Relaxed surfaces of Ti19N20 (Cmmm)

Miller indices refer to the conventional cell with roughly a = 6.0 Å, b = 6.0 Å, c = 42.1 Å. A slab's termination, or an adsorbate's site, needn't be the most stable one. Unless it was free, the lattice is the bulk crystal's, which may come from another functional.

A (112) slab (120 N and 114 Ti atoms), relaxed in r2SCAN with the first 92 atoms held:
234
Lattice="4.2188 0 0 0.0209 42.9752 0 0 0 26.7539" pbc="T T F"
Ti 1.057 8.52 11.095
N 3.167 8.514 11.093
N 3.133 19.244 11.131
Ti 1.056 19.42 11.119
Ti 1.068 29.882 11.07
N 3.176 29.894 11.071
Ti 1.073 40.689 11.082
N 3.182 40.693 11.083
N 1.057 10.597 11.511
Ti 3.166 10.586 11.508
N 1.068 31.964 11.487
Ti 3.176 31.975 11.488
N 1.073 42.768 11.499
Ti 3.183 42.768 11.498
Ti 1.052 1.872 11.915
N 3.162 1.868 11.914
Ti 1.057 12.679 11.928
N 3.166 12.667 11.924
Ti 1.056 23.143 11.865
N 3.133 23.301 11.943
Ti 1.068 34.041 11.902
N 3.177 34.047 11.904
Ti 3.161 3.941 12.329
N 1.052 3.951 12.331
N 1.058 14.748 12.341
Ti 3.172 14.742 12.346
N 1.056 25.293 12.295
Ti 3.164 25.313 12.314
N 1.068 36.125 12.319
Ti 3.178 36.117 12.319
Ti 1.052 6.03 12.747
N 3.161 6.022 12.746
Ti 1.058 27.405 12.72
N 3.172 27.399 12.724
Ti 1.068 38.206 12.736
N 3.177 38.196 12.734
Ti 1.066 16.834 12.751
N 3.173 16.854 12.77
N 1.096 18.846 13.122
N 1.063 29.48 13.141
Ti 3.172 29.468 13.138
N 1.052 8.1 13.162
Ti 3.162 8.106 13.163
Ti 3.173 19.004 13.201
N 1.068 40.278 13.151
Ti 3.177 40.275 13.15
Ti 1.053 10.172 13.578
N 3.162 10.183 13.579
N 3.172 31.55 13.555
Ti 1.063 31.561 13.558
Ti 1.067 42.354 13.567
N 3.177 42.354 13.567
Ti 3.173 22.727 13.946
N 1.096 22.903 13.935
N 1.047 1.454 13.983
Ti 3.156 1.458 13.983
N 1.053 12.253 13.994
Ti 3.162 12.265 13.996
N 1.063 33.633 13.972
Ti 3.172 33.627 13.971
N 3.768 20.748 14.158
Ti 1.047 3.527 14.397
N 3.156 3.537 14.399
Ti 1.047 14.33 14.404
N 3.161 14.334 14.41
Ti 1.066 24.902 14.367
N 3.173 24.876 14.377
Ti 1.062 35.703 14.386
N 3.171 35.71 14.388
N 1.047 5.608 14.814
Ti 3.157 5.615 14.816
N 1.045 16.442 14.825
Ti 3.153 16.416 14.835
N 1.058 26.985 14.792
Ti 3.172 26.989 14.798
N 1.063 37.782 14.803
Ti 3.172 37.792 14.805
N 0.451 20.571 15.044
Ti 1.047 7.692 15.231
N 3.156 7.685 15.23
Ti 1.057 29.054 15.206
N 3.166 29.066 15.208
Ti 1.063 39.861 15.219
N 3.172 39.864 15.22
N 3.122 18.416 15.267
Ti 1.045 18.592 15.256
N 1.047 9.769 15.648
Ti 3.155 9.758 15.644
N 1.057 31.136 15.623
Ti 3.166 31.147 15.625
N 1.063 41.94 15.635
Ti 3.172 41.94 15.635
N 1.053 0.812 7.324
N 1.068 11.591 7.33
N 1.07 32.987 7.308
Ti 3.162 0.898 7.48
Ti 3.178 11.678 7.485
Ti 3.178 33.073 7.466
N 3.163 2.794 7.745
N 3.179 34.973 7.73
N 3.181 13.568 7.757
N 3.183 24.122 7.846
Ti 1.053 2.77 7.936
Ti 1.074 13.553 7.944
Ti 1.069 34.947 7.923
Ti 1.082 24.234 7.988
N 1.07 37.008 8.149
N 1.054 4.834 8.159
N 1.078 15.616 8.159
N 1.076 26.155 8.155
Ti 3.163 4.788 8.339
Ti 3.193 15.56 8.348
Ti 3.179 36.964 8.329
Ti 3.184 26.143 8.353
N 3.183 28.229 8.537
N 3.165 6.856 8.564
N 3.205 17.653 8.636
N 3.18 39.031 8.552
Ti 1.056 6.827 8.735
Ti 1.071 28.178 8.717
Ti 1.071 38.999 8.723
Ti 1.084 17.614 8.766
N 1.058 8.878 8.975
N 1.166 19.55 9.011
N 1.071 30.256 8.966
N 1.072 41.059 8.963
Ti 3.169 8.835 9.136
Ti 3.18 30.193 9.115
Ti 3.182 41.008 9.128
Ti 3.162 19.668 9.229
Ti 1.052 0.084 9.295
N 3.162 0.192 9.35
Ti 1.064 10.876 9.307
Ti 1.07 32.272 9.274
N 3.178 32.351 9.336
N 3.173 10.996 9.361
N 1.053 2.29 9.845
Ti 3.199 23.444 9.848
N 1.108 23.742 9.826
N 1.069 34.462 9.833
Ti 3.162 2.284 9.884
N 1.066 13.069 9.852
Ti 3.174 13.085 9.903
Ti 3.178 34.443 9.867
N 3.805 21.537 9.998
Ti 1.053 4.388 10.306
N 3.163 4.372 10.269
N 3.177 15.145 10.284
Ti 1.063 15.159 10.319
N 3.186 25.719 10.265
Ti 1.077 25.782 10.306
N 3.179 36.543 10.255
Ti 1.069 36.562 10.295
N 1.054 6.448 10.682
Ti 3.164 6.438 10.727
Ti 3.171 17.19 10.741
N 1.062 17.255 10.701
N 1.069 27.828 10.674
Ti 3.181 27.82 10.713
N 1.07 38.621 10.67
Ti 3.179 38.617 10.719
N 0.504 21.383 10.905
Ti 1.07 22.268 15.943
Ti 1.044 1.043 16.002
N 3.154 1.032 16.047
Ti 1.04 11.847 16.019
Ti 1.061 33.212 15.99
N 3.17 33.21 16.037
N 3.15 11.851 16.064
N 3.156 22.489 16.061
Ti 3.155 3.09 16.423
N 1.067 24.484 16.406
Ti 3.179 24.52 16.379
Ti 3.171 35.263 16.412
N 1.045 3.11 16.461
N 1.034 13.905 16.476
Ti 3.143 13.93 16.454
N 1.062 35.288 16.451
Ti 1.045 5.197 16.841
Ti 1.025 15.982 16.849
Ti 1.062 26.615 16.827
Ti 1.062 37.385 16.836
N 3.155 5.194 16.883
N 3.133 16.002 16.883
N 3.174 26.596 16.859
N 3.171 37.365 16.873
Ti 3.129 17.986 17.26
N 1.019 18.11 17.284
N 1.044 7.293 17.38
Ti 3.154 7.409 17.44
N 1.063 28.682 17.358
Ti 3.173 28.765 17.411
N 1.063 39.467 17.367
Ti 3.172 39.572 17.427
Ti 1.041 9.471 17.608
Ti 1.061 30.824 17.577
Ti 1.063 41.619 17.59
N 3.17 30.777 17.739
N 3.151 9.402 17.771
N 3.173 41.574 17.754
Ti 3.153 0.656 17.995
Ti 3.143 11.47 18.006
N 1.144 22.123 17.957
Ti 3.192 22.141 17.99
Ti 3.171 32.837 17.985
N 1.044 0.624 18.168
N 1.035 11.444 18.184
N 1.061 32.8 18.158
Ti 1.088 24.094 18.328
Ti 1.044 2.693 18.39
Ti 1.021 13.506 18.415
Ti 1.061 34.869 18.379
N 3.196 24.023 18.534
N 3.154 2.649 18.569
N 3.133 13.473 18.598
N 3.171 34.824 18.56
Ti 3.154 4.715 18.791
Ti 3.115 15.576 18.833
Ti 3.183 26.096 18.764
Ti 3.171 36.885 18.781
N 1.045 4.688 18.982
N 1.004 15.546 18.976
N 1.072 26.093 18.96
N 1.062 36.862 18.973
N 3.831 20.443 19.134
Ti 1.045 6.586 19.247
Ti 1.005 17.586 19.18
Ti 1.069 27.975 19.237
Ti 1.062 38.759 19.24
N 3.047 17.492 19.3
N 3.153 6.671 19.405
N 3.178 28.055 19.387
N 3.172 38.844 19.396
N 0.304 19.608 19.489

A (112) slab (120 N and 114 Ti atoms), relaxed in r2SCAN with the first 92 atoms held:
234
Lattice="4.2188 0 0 0.0209 42.9752 0 0 0 26.7561" pbc="T T F"
N 1.063 0.621 11.121
Ti 3.172 0.621 11.12
N 1.068 11.425 11.133
Ti 3.176 11.414 11.129
N 1.078 32.792 11.109
Ti 3.187 32.804 11.11
Ti 1.063 2.7 11.537
N 3.172 2.697 11.536
Ti 1.068 13.507 11.55
N 3.176 13.495 11.546
Ti 1.066 23.972 11.487
Ti 1.078 34.869 11.524
N 3.188 34.876 11.526
N 3.143 24.13 11.565
N 1.066 26.122 11.917
Ti 3.174 26.142 11.936
Ti 3.188 36.945 11.94
N 1.079 36.953 11.941
N 1.063 4.779 11.953
Ti 3.172 4.769 11.951
N 1.068 15.577 11.963
Ti 3.182 15.57 11.967
Ti 1.068 28.233 12.342
N 3.182 28.227 12.346
Ti 1.062 6.858 12.369
N 3.171 6.851 12.368
Ti 1.076 17.662 12.373
N 3.184 17.682 12.392
Ti 1.079 39.035 12.358
N 3.188 39.024 12.356
N 1.107 19.674 12.744
N 1.063 8.928 12.784
Ti 3.172 8.934 12.785
Ti 3.184 19.832 12.823
N 1.074 30.308 12.763
Ti 3.183 30.296 12.76
N 1.078 41.107 12.773
Ti 3.187 41.104 12.772
Ti 1.057 0.207 13.189
N 3.166 0.207 13.189
Ti 1.063 11 13.199
N 3.172 11.011 13.201
Ti 1.074 32.389 13.18
N 3.183 32.378 13.176
N 1.057 2.283 13.604
Ti 3.167 2.286 13.605
N 1.063 13.081 13.616
Ti 3.172 13.093 13.618
Ti 3.184 23.555 13.568
N 1.107 23.731 13.557
N 1.073 34.461 13.594
Ti 3.182 34.455 13.593
N 3.778 21.576 13.78
Ti 1.058 4.355 14.019
N 3.167 4.365 14.021
Ti 1.058 15.158 14.026
N 3.172 15.162 14.032
Ti 1.076 25.731 13.989
N 3.184 25.705 13.999
Ti 1.073 36.531 14.008
N 3.182 36.539 14.01
N 1.058 6.437 14.436
Ti 3.167 6.444 14.438
N 1.056 17.27 14.447
N 1.068 27.813 14.414
Ti 3.182 27.817 14.42
N 1.073 38.61 14.425
Ti 3.182 38.62 14.427
Ti 3.164 17.244 14.457
N 0.461 21.399 14.666
Ti 1.068 29.882 14.828
N 3.176 29.894 14.83
Ti 1.073 40.689 14.841
N 3.182 40.693 14.841
Ti 1.057 8.52 14.853
N 3.167 8.514 14.852
N 3.133 19.244 14.889
Ti 1.056 19.42 14.878
N 1.068 31.964 15.245
Ti 3.176 31.975 15.246
N 1.057 10.597 15.269
Ti 3.166 10.586 15.266
N 1.073 42.768 15.257
Ti 3.183 42.768 15.257
Ti 1.056 23.143 15.623
Ti 1.052 1.872 15.674
N 3.162 1.868 15.673
Ti 1.057 12.679 15.686
N 3.166 12.667 15.683
N 3.133 23.301 15.702
Ti 1.068 34.041 15.661
N 3.177 34.047 15.662
N 3.189 35.891 7.35
N 3.173 3.716 7.359
N 3.195 14.497 7.368
Ti 1.064 3.8 7.515
Ti 1.084 14.581 7.52
N 3.193 24.977 7.463
Ti 1.079 35.973 7.506
Ti 1.092 25.091 7.606
N 1.064 5.697 7.784
N 1.088 16.472 7.802
N 1.087 27.016 7.783
N 1.08 37.871 7.776
Ti 3.174 5.674 7.975
Ti 3.202 16.454 7.997
Ti 3.194 26.99 7.973
Ti 3.189 37.849 7.965
N 3.175 7.734 8.196
N 3.193 29.086 8.171
N 3.19 39.912 8.185
N 3.215 18.528 8.272
Ti 1.082 29.039 8.342
Ti 1.065 7.692 8.377
Ti 1.106 18.484 8.433
Ti 1.08 39.869 8.366
N 1.068 9.759 8.596
N 1.081 31.125 8.578
N 1.081 41.939 8.588
N 1.172 20.411 8.699
Ti 3.19 31.098 8.746
Ti 3.177 9.724 8.771
Ti 3.191 41.904 8.76
Ti 3.187 20.502 8.882
N 3.172 0.986 9.003
N 3.18 11.784 9.017
N 3.189 33.151 8.985
Ti 1.062 0.944 9.166
Ti 1.071 11.732 9.179
Ti 1.08 33.114 9.15
Ti 3.172 2.99 9.33
Ti 3.186 13.788 9.34
Ti 3.188 35.155 9.317
N 1.063 3.092 9.39
N 1.076 13.875 9.399
N 1.12 24.591 9.442
N 1.079 35.272 9.378
Ti 3.209 24.281 9.46
N 3.8 22.402 9.612
Ti 1.064 5.171 9.919
N 3.173 5.197 9.883
Ti 1.077 15.944 9.925
N 3.189 15.966 9.9
Ti 1.087 26.62 9.935
N 3.196 26.568 9.887
Ti 1.079 37.355 9.915
N 3.189 37.37 9.871
N 1.064 7.271 10.305
Ti 3.174 7.3 10.345
N 1.08 18.079 10.346
N 1.081 28.666 10.29
Ti 3.192 28.674 10.322
N 1.08 39.445 10.294
Ti 3.189 39.476 10.333
Ti 3.191 18.042 10.382
N 0.502 22.248 10.53
N 3.175 9.35 10.72
Ti 1.078 30.701 10.733
N 3.187 30.733 10.696
N 3.19 41.531 10.709
Ti 1.065 9.347 10.766
N 3.159 20.106 10.778
Ti 1.068 20.357 10.808
Ti 1.081 41.513 10.753
Ti 3.164 3.951 16.039
N 1.062 25.304 16.042
Ti 3.172 25.362 16.012
Ti 3.181 36.126 16.029
N 1.055 3.936 16.085
N 1.046 14.742 16.092
Ti 3.154 14.77 16.061
N 1.071 36.112 16.075
Ti 1.064 27.402 16.432
Ti 1.072 38.171 16.449
Ti 1.056 5.991 16.459
N 3.165 6.017 16.499
Ti 1.036 16.812 16.474
N 3.144 16.843 16.507
N 3.177 27.413 16.474
N 3.181 38.192 16.487
Ti 3.179 29.481 16.849
N 1.055 8.096 16.921
Ti 3.165 8.103 16.882
Ti 3.143 18.832 16.879
N 1.032 18.94 16.9
N 1.07 29.489 16.901
N 1.073 40.271 16.911
Ti 3.182 40.279 16.87
N 3.163 10.192 17.415
N 3.179 31.566 17.392
Ti 1.07 31.679 17.448
N 3.182 42.367 17.404
Ti 1.054 10.316 17.476
Ti 1.073 42.479 17.461
Ti 3.162 1.548 17.627
Ti 3.155 12.362 17.64
N 1.139 22.994 17.634
Ti 3.17 22.984 17.642
Ti 3.179 33.723 17.62
N 1.053 1.504 17.794
N 1.047 12.309 17.803
N 1.069 33.684 17.779
Ti 1.054 3.559 18.032
Ti 1.03 14.36 18.04
Ti 1.078 24.964 17.982
Ti 1.07 35.736 18.022
N 3.163 3.528 18.203
N 3.144 14.326 18.227
N 3.188 24.898 18.154
N 3.18 35.703 18.192
Ti 3.164 5.599 18.428
Ti 3.183 26.99 18.407
Ti 3.181 37.773 18.417
Ti 3.125 16.416 18.454
N 1.054 5.552 18.606
N 1.014 16.4 18.599
N 1.073 26.951 18.599
N 1.072 37.727 18.598
N 3.817 21.255 18.682
Ti 1.054 7.618 18.829
Ti 1.02 18.437 18.8
Ti 1.073 29.002 18.807
Ti 1.072 39.791 18.819
N 3.051 18.331 18.918
N 3.164 7.591 19.022
N 3.181 28.992 18.992
N 3.181 39.768 19.009
N 0.307 20.444 19.071
Ti 3.163 9.489 19.285
Ti 3.182 30.886 19.267
Ti 3.182 41.664 19.276
N 1.054 9.577 19.44
N 1.069 30.962 19.423
N 1.072 41.749 19.431

A (112) slab (120 N and 114 Ti atoms), relaxed in r2SCAN:
234
Lattice="4.2188 0 0 0.0209 42.9752 0 0 0 26.7289" pbc="T T F"
N 1.053 7.464 7.295
N 1.077 28.847 7.294
N 1.071 39.641 7.295
N 1.081 18.349 7.377
Ti 3.162 7.55 7.454
Ti 3.19 18.407 7.52
Ti 3.186 28.922 7.462
Ti 3.18 39.726 7.456
N 3.163 9.446 7.731
N 3.185 30.827 7.741
N 3.18 41.624 7.731
Ti 1.054 9.424 7.924
N 1.114 22.227 7.866
Ti 1.076 30.802 7.924
Ti 1.071 41.598 7.925
N 3.194 20.139 8.038
Ti 1.081 20.42 8.09
N 1.05 0.679 8.163
N 1.056 11.479 8.16
N 1.073 32.858 8.162
Ti 3.16 0.633 8.342
Ti 3.165 11.431 8.341
Ti 3.183 32.821 8.343
N 3.159 2.691 8.568
N 3.169 13.492 8.579
N 3.182 34.874 8.564
Ti 1.05 2.661 8.744
Ti 1.059 13.458 8.749
Ti 1.088 23.803 8.716
Ti 1.072 34.844 8.745
N 3.2 24.112 8.821
N 1.051 4.715 8.962
N 1.063 15.519 8.991
N 1.083 26.101 9.013
N 1.071 36.898 8.968
Ti 3.16 4.662 9.126
Ti 3.177 15.467 9.144
Ti 3.193 25.974 9.142
Ti 3.181 36.842 9.129
Ti 1.052 6.709 9.249
Ti 1.079 28.116 9.242
N 3.161 6.834 9.312
Ti 1.078 17.577 9.273
N 3.186 17.645 9.35
N 3.188 28.222 9.321
Ti 1.071 38.892 9.253
N 3.18 39.013 9.318
N 1.053 8.929 9.822
N 1.075 30.319 9.825
N 1.071 41.114 9.826
Ti 3.162 8.928 9.864
N 1.108 19.656 9.913
Ti 3.184 30.309 9.874
Ti 3.18 41.101 9.864
Ti 3.195 19.838 10.054
Ti 1.05 0.238 10.315
N 3.159 0.215 10.267
Ti 1.055 11.027 10.312
N 3.164 11.014 10.269
Ti 1.073 32.421 10.316
N 3.182 32.397 10.267
N 1.05 2.291 10.689
Ti 3.159 2.285 10.743
N 1.056 13.082 10.695
Ti 3.165 13.08 10.745
Ti 3.198 23.486 10.741
N 1.113 23.709 10.702
N 1.072 34.479 10.692
Ti 3.181 34.461 10.741
N 3.799 21.554 10.988
Ti 1.05 4.354 11.112
N 3.16 4.366 11.08
Ti 1.055 15.148 11.111
N 3.167 15.144 11.089
N 3.193 25.713 11.091
Ti 1.083 25.75 11.121
Ti 1.071 36.542 11.115
N 3.18 36.548 11.082
Ti 3.16 6.454 11.406
Ti 3.189 27.862 11.395
Ti 3.18 38.645 11.411
N 1.05 6.43 11.45
N 1.058 17.231 11.483
Ti 3.161 17.201 11.477
N 1.076 27.82 11.452
N 1.071 38.61 11.455
Ti 1.051 8.51 11.861
N 3.16 8.495 11.918
N 0.49 21.376 11.874
Ti 1.073 29.882 11.86
N 3.181 29.908 11.922
Ti 1.071 40.679 11.866
N 3.18 40.685 11.922
N 3.138 19.212 11.968
Ti 1.056 19.379 11.968
Ti 3.16 10.57 12.312
Ti 3.18 31.988 12.318
Ti 3.18 42.76 12.312
N 1.051 10.578 12.36
N 1.071 31.971 12.362
N 1.071 42.764 12.362
Ti 1.05 1.889 12.734
Ti 1.051 12.673 12.746
Ti 1.058 23.173 12.749
Ti 1.07 34.074 12.736
N 3.159 1.861 12.79
N 3.161 12.648 12.79
N 3.141 23.341 12.806
N 3.18 34.048 12.794
Ti 3.159 3.963 13.138
Ti 3.166 14.748 13.135
Ti 3.166 25.365 13.139
Ti 3.18 36.14 13.141
N 1.05 3.942 13.201
N 1.052 14.721 13.202
N 1.061 25.315 13.166
N 1.07 36.125 13.204
N 3.159 6.022 13.525
N 3.177 27.426 13.527
N 3.18 38.205 13.528
Ti 1.05 6.007 13.588
Ti 1.063 16.782 13.59
N 3.168 16.832 13.563
Ti 1.063 27.398 13.594
Ti 1.07 38.184 13.591
N 1.049 8.099 13.935
N 1.089 18.806 13.923
N 1.069 29.499 13.939
N 1.07 40.286 13.939
Ti 3.159 8.073 13.993
Ti 3.171 18.974 13.98
Ti 3.178 29.474 13.983
Ti 3.179 40.258 13.995
Ti 1.049 10.159 14.411
N 3.158 10.176 14.366
Ti 1.07 31.577 14.417
N 3.179 31.569 14.369
Ti 1.07 42.362 14.417
N 3.18 42.359 14.367
N 1.049 1.462 14.807
N 1.048 12.239 14.807
Ti 3.173 22.768 14.761
N 1.091 22.935 14.76
N 1.069 33.652 14.811
Ti 3.159 1.468 14.863
Ti 3.156 12.265 14.869
N 3.739 20.77 14.855
Ti 3.178 33.637 14.867
N 3.172 24.915 15.246
Ti 1.049 3.502 15.318
N 3.158 3.537 15.274
Ti 1.04 14.285 15.334
N 3.154 14.327 15.277
Ti 1.068 24.946 15.252
Ti 1.069 35.693 15.323
N 3.179 35.717 15.279
N 1.049 5.599 15.646
Ti 3.158 5.605 15.613
N 1.036 16.434 15.638
Ti 3.147 16.397 15.607
N 1.062 27.003 15.64
Ti 3.174 26.999 15.618
N 1.069 37.781 15.649
Ti 3.179 37.793 15.617
N 0.431 20.593 15.741
Ti 1.048 7.686 15.988
N 3.158 7.668 16.037
N 3.116 18.438 16.027
Ti 1.031 18.66 15.988
Ti 1.064 29.066 15.984
N 3.173 29.065 16.034
Ti 1.07 39.861 15.986
N 3.179 39.856 16.039
Ti 3.157 9.726 16.413
Ti 3.174 31.12 16.417
Ti 3.179 41.909 16.414
N 1.047 9.75 16.462
N 1.065 31.133 16.46
N 1.07 41.932 16.462
Ti 1.034 22.309 16.675
N 3.121 22.491 16.816
Ti 1.049 1.046 16.865
N 3.159 1.033 16.903
Ti 1.045 11.838 16.855
N 3.154 11.828 16.904
Ti 1.067 33.219 16.865
N 3.177 33.218 16.907
N 1.049 3.134 17.41
N 1.041 13.925 17.408
N 1.043 24.502 17.379
N 1.068 35.313 17.417
Ti 3.158 3.255 17.476
Ti 3.151 14.031 17.487
Ti 3.151 24.57 17.456
Ti 3.178 35.438 17.48
Ti 1.049 5.305 17.6
Ti 1.037 16.173 17.587
Ti 1.052 26.68 17.585
Ti 1.069 37.485 17.603
N 3.146 16.046 17.716
N 3.166 26.628 17.738
N 3.158 5.249 17.761
N 3.179 37.432 17.767
N 1.029 18.035 17.907
Ti 3.157 7.303 17.983
Ti 3.141 18.344 18.013
Ti 3.17 28.689 17.98
Ti 3.179 39.486 17.985
N 1.06 28.655 18.15
N 1.047 7.273 18.165
N 1.07 39.456 18.161
Ti 1.047 9.326 18.386
Ti 1.064 30.715 18.388
Ti 1.07 41.514 18.387
N 3.156 9.289 18.567
Ti 3.149 21.727 18.639
N 3.173 30.668 18.568
N 3.179 41.468 18.566
N 1.035 22.008 18.691
Ti 3.158 0.549 18.804
Ti 3.154 11.345 18.805
Ti 3.176 32.723 18.805
N 3.115 19.92 18.863
N 1.049 0.523 18.997
N 1.045 11.32 18.988
N 1.066 32.701 18.998
Ti 1.04 23.74 19.209
Ti 1.049 2.421 19.273
Ti 1.043 13.225 19.267
Ti 1.067 34.597 19.275
N 3.158 2.506 19.434
N 3.153 13.3 19.435
N 3.148 23.798 19.352
N 3.177 34.682 19.434

A (113) slab (120 N and 114 Ti atoms), relaxed in r2SCAN with the first 86 atoms held:
234
Lattice="4.2188 0 0 0.0313 43.9984 0 0 0 26.7001" pbc="T T F"
Ti 1.088 32.12 11.233
N 3.197 32.132 11.235
N 1.073 10.237 11.267
Ti 3.182 10.243 11.269
Ti 1.077 25.336 11.39
N 1.068 3.544 11.46
Ti 3.177 3.547 11.46
N 3.154 25.486 11.483
Ti 1.086 18.971 11.68
N 3.194 18.989 11.701
N 1.094 40.847 11.651
Ti 3.203 40.857 11.655
N 1.088 34.153 11.843
Ti 3.197 34.165 11.846
Ti 1.074 12.261 11.876
N 3.183 12.272 11.878
N 1.077 27.436 12.021
Ti 3.185 27.454 12.042
Ti 1.068 5.568 12.067
N 3.177 5.578 12.071
N 1.117 20.939 12.239
Ti 3.194 21.089 12.331
Ti 1.094 42.878 12.261
N 3.203 42.881 12.262
N 1.074 14.294 12.487
Ti 3.183 14.306 12.489
Ti 1.089 36.182 12.453
N 3.198 36.188 12.454
Ti 1.079 29.499 12.642
N 3.193 29.492 12.646
N 1.068 7.602 12.678
Ti 3.178 7.609 12.681
N 1.063 0.91 12.871
Ti 3.172 0.91 12.871
Ti 1.068 16.323 13.09
N 3.182 16.327 13.097
N 1.089 38.217 13.063
Ti 3.199 38.21 13.062
Ti 1.068 9.637 13.29
N 3.177 9.63 13.288
N 1.084 31.525 13.257
Ti 3.193 31.513 13.252
N 3.789 22.736 13.448
Ti 3.194 24.726 13.423
N 1.117 24.902 13.429
Ti 1.063 2.94 13.481
N 3.172 2.937 13.48
N 1.066 18.386 13.708
Ti 3.174 18.36 13.715
N 3.198 40.241 13.671
Ti 1.089 40.251 13.674
N 1.068 11.665 13.899
Ti 3.176 11.655 13.895
N 3.193 33.547 13.863
Ti 1.084 33.557 13.867
Ti 1.086 26.852 14.047
N 1.063 4.971 14.091
Ti 3.172 4.961 14.088
N 3.194 26.826 14.054
N 3.143 20.31 14.333
Ti 1.066 20.486 14.339
N 0.472 22.476 14.314
N 1.089 42.275 14.282
Ti 3.198 42.272 14.281
Ti 1.068 13.699 14.51
N 3.176 13.687 14.505
N 1.083 35.582 14.475
Ti 3.193 35.575 14.473
Ti 1.062 7.002 14.7
N 3.171 6.995 14.699
N 1.079 28.885 14.666
Ti 3.192 28.889 14.672
Ti 1.057 0.303 14.892
N 3.166 0.303 14.891
N 1.068 15.72 15.116
Ti 3.182 15.713 15.12
Ti 1.083 37.603 15.081
N 3.192 37.61 15.084
N 1.063 9.024 15.308
Ti 3.172 9.03 15.31
Ti 1.078 30.906 15.273
N 3.187 30.918 15.276
Ti 1.066 24.123 15.431
N 1.057 2.331 15.5
Ti 3.167 2.334 15.501
N 3.143 24.273 15.524
N 1.068 4.941 7.396
N 3.209 26.691 7.479
Ti 3.179 5 7.563
Ti 1.108 26.792 7.631
N 1.095 42.219 7.587
N 3.246 20.351 7.689
N 3.185 13.628 7.807
Ti 1.093 20.357 7.818
N 1.091 35.516 7.769
Ti 3.204 42.287 7.754
Ti 3.201 35.588 7.934
N 3.179 6.858 8.005
Ti 1.075 13.695 7.971
N 1.102 28.684 7.977
N 3.174 0.144 8.194
Ti 1.07 6.829 8.194
Ti 3.208 28.657 8.175
N 1.17 22.105 8.301
Ti 1.064 0.107 8.386
N 1.077 15.545 8.423
N 3.201 37.439 8.38
Ti 3.187 22.225 8.537
N 1.071 8.851 8.592
Ti 3.186 15.52 8.613
N 3.206 30.711 8.553
Ti 1.091 37.41 8.574
Ti 1.094 30.644 8.733
N 1.065 2.114 8.805
Ti 3.181 8.793 8.779
Ti 3.175 2.034 8.96
N 3.191 17.52 9.028
N 1.092 39.409 8.99
N 3.183 10.805 9.204
Ti 1.077 17.431 9.19
N 1.093 32.681 9.175
Ti 3.202 39.331 9.151
Ti 1.068 4.055 9.307
Ti 1.072 10.738 9.35
Ti 3.202 32.606 9.313
N 3.177 4.151 9.37
N 3.859 23.959 9.409
Ti 3.228 25.844 9.417
N 1.136 26.139 9.418
Ti 1.094 41.338 9.501
Ti 3.195 19.455 9.588
N 1.082 19.576 9.625
N 3.204 41.443 9.566
Ti 3.182 12.761 9.721
Ti 1.091 34.657 9.675
N 3.2 34.724 9.74
N 1.074 12.853 9.784
N 1.069 6.177 10.049
N 3.209 28.054 10.039
Ti 3.178 6.177 10.091
Ti 1.1 28.114 10.087
N 1.095 43.477 10.247
N 3.162 21.542 10.331
N 0.557 23.699 10.314
Ti 3.204 43.467 10.29
Ti 1.073 21.768 10.404
N 1.09 36.767 10.435
Ti 1.075 14.875 10.517
N 3.185 14.881 10.47
Ti 3.2 36.749 10.471
N 1.092 30.113 10.649
Ti 1.07 8.21 10.716
N 3.18 8.211 10.67
Ti 3.204 30.102 10.685
Ti 1.065 1.542 10.904
N 3.174 1.514 10.862
N 3.201 38.812 11.05
N 1.077 16.919 11.091
Ti 3.19 16.944 11.127
Ti 1.091 38.829 11.085
Ti 3.196 39.629 15.65
Ti 1.06 17.756 15.662
N 3.159 17.779 15.708
N 1.086 39.642 15.684
Ti 3.189 32.928 15.828
Ti 1.061 11.04 15.869
N 3.171 11.058 15.907
N 1.08 32.943 15.869
N 1.067 26.237 16.043
Ti 3.179 26.292 16.023
Ti 1.06 4.357 16.052
N 3.169 4.363 16.097
N 1.118 19.786 16.226
Ti 1.087 41.696 16.258
N 3.197 41.686 16.299
Ti 3.222 19.99 16.422
Ti 1.082 34.981 16.441
N 1.059 13.101 16.522
Ti 3.167 13.109 16.478
N 3.191 34.987 16.49
N 1.061 6.394 16.718
Ti 3.17 6.394 16.676
Ti 1.071 28.305 16.651
N 3.184 28.306 16.69
N 1.088 43.72 16.99
Ti 3.197 43.801 17.047
N 3.154 15.131 17.199
Ti 1.041 15.208 17.248
N 1.084 37.011 17.171
Ti 3.193 37.119 17.235
Ti 1.057 1.838 17.418
N 3.17 8.421 17.399
N 1.111 23.773 17.408
Ti 3.145 23.757 17.384
N 1.077 30.322 17.363
Ti 3.186 30.409 17.423
Ti 1.06 8.525 17.462
N 3.167 1.763 17.564
Ti 3.122 17.272 17.604
N 3.502 21.746 17.637
Ti 1.086 39.128 17.585
N 1.001 17.196 17.709
N 3.195 39.047 17.746
Ti 3.167 10.539 17.81
Ti 1.081 32.432 17.771
Ti 1.074 25.69 17.932
N 3.189 32.349 17.929
Ti 3.168 3.781 17.99
N 1.058 10.462 17.968
Ti 0.982 19.208 18.123
N 0.077 20.995 18.142
N 3.182 25.608 18.114
N 1.059 3.72 18.177
Ti 3.196 41.048 18.161
N 2.968 19.012 18.343
Ti 1.054 12.467 18.386
Ti 3.192 34.356 18.35
N 1.087 41.019 18.354
Ti 3.185 27.648 18.548
N 1.082 34.32 18.541
Ti 1.06 5.742 18.574
N 3.162 12.436 18.574
N 1.073 27.619 18.739
N 3.169 5.715 18.764
Ti 1.088 42.869 18.799
Ti 3.158 14.294 19.01
Ti 1.082 36.173 18.981
N 3.196 42.938 18.964
N 3.193 36.242 19.149
Ti 3.17 7.572 19.205
N 1.047 14.362 19.175
Ti 1.076 29.47 19.178
N 3.186 29.535 19.341
N 1.059 7.63 19.37
